Relaxed surfaces of Th2Co2Tl (P4/mbm)

Miller indices refer to the conventional cell with roughly a = 7.6 Å, c = 3.8 Å. A slab's termination, or an adsorbate's site, needn't be the most stable one. Unless it was free, the lattice is the bulk crystal's, which may come from another functional.

A (201) slab with N added as an adsorbate (12 Co, 1 N, 12 Th and 6 Tl atoms), relaxed in RPBE with the first 16 atoms held:
31
Lattice="7.698 0 0 0 10.6682 0 0 0 22.3021" pbc="T T F"
Th 5.072 2.955 6.927
Th 6.475 8.29 6.927
Co 6.709 0.746 7.116
Tl 7.694 5.113 7.078
Co 4.838 6.08 7.116
Tl 3.853 10.447 7.078
Th 1.206 1.979 7.669
Th 2.643 7.313 7.669
Co 3.13 4.221 7.81
Co 0.719 9.555 7.81
Co 6.768 2.982 9.102
Co 4.779 8.316 9.102
Th 6.331 0.108 9.604
Th 5.216 5.442 9.604
Tl 3.849 2.336 9.901
Tl 0 7.67 9.901
Th 2.45 9.912 10.146
Th 1.376 4.538 10.188
Co 2.765 7.092 10.612
Co 1.102 1.681 10.671
Co 5.123 0.47 11.933
Co 6.529 5.416 12.036
Th 6.514 2.754 12.078
Th 4.871 8.111 12.079
N 3.535 10.041 12.482
Co 1.156 4.143 12.641
Tl 3.848 4.837 12.766
Th 2.66 1.461 12.921
Co 2.03 8.885 12.888
Tl 7.492 10.244 12.881
Th 1.062 6.815 12.968

A (201) slab with N added as an adsorbate (12 Co, 1 N, 12 Th and 6 Tl atoms), relaxed in RPBE with the first 16 atoms held:
31
Lattice="7.698 0 0 0 10.6682 0 0 0 22.3021" pbc="T T F"
Th 5.072 2.955 6.927
Th 6.475 8.29 6.927
Co 6.709 0.746 7.116
Tl 7.694 5.113 7.078
Co 4.838 6.08 7.116
Tl 3.853 10.447 7.078
Th 1.206 1.979 7.669
Th 2.643 7.313 7.669
Co 3.13 4.221 7.81
Co 0.719 9.555 7.81
Co 6.768 2.982 9.102
Co 4.779 8.316 9.102
Th 6.331 0.108 9.604
Th 5.216 5.442 9.604
Tl 3.849 2.336 9.901
Tl 0 7.67 9.901
Th 2.472 9.915 10.134
Th 1.358 4.545 10.246
Co 2.834 6.979 10.494
Co 0.969 1.578 10.675
Co 4.936 0.54 11.917
Th 6.406 2.763 12.089
Co 6.81 5.224 12.071
Th 4.907 8.248 12.234
Co 2.517 10.194 12.693
Tl 3.953 5.044 12.76
Tl 7.525 10.316 12.792
Th 2.512 2.028 12.95
Co 1.281 4.125 12.878
Th 1.372 7.236 12.93
N 3.062 8.51 13.422

A (201) slab (12 Co, 12 Th and 6 Tl atoms), relaxed in RPBE with the first 16 atoms held:
30
Lattice="7.698 0 0 0 10.6682 0 0 0 22.3021" pbc="T T F"
Th 5.072 2.955 6.927
Th 6.475 8.29 6.927
Co 6.709 0.746 7.116
Tl 7.694 5.113 7.078
Co 4.838 6.08 7.116
Tl 3.853 10.447 7.078
Th 1.206 1.979 7.669
Th 2.643 7.313 7.669
Co 3.13 4.221 7.81
Co 0.719 9.555 7.81
Co 6.768 2.982 9.102
Co 4.779 8.316 9.102
Th 6.331 0.108 9.604
Th 5.216 5.442 9.604
Tl 3.849 2.336 9.901
Tl 0 7.67 9.901
Th 1.364 4.557 10.2
Th 2.487 9.894 10.202
Co 0.928 1.688 10.706
Co 2.923 7.023 10.704
Co 4.564 0.444 12.011
Co 6.987 5.781 12.003
Th 6.495 2.692 12.135
Th 5.06 8.021 12.136
Co 0.989 3.919 12.685
Tl 3.844 4.89 12.723
Co 2.866 9.249 12.687
Tl 0.009 10.225 12.718
Th 2.633 1.708 12.873
Th 1.224 7.047 12.873
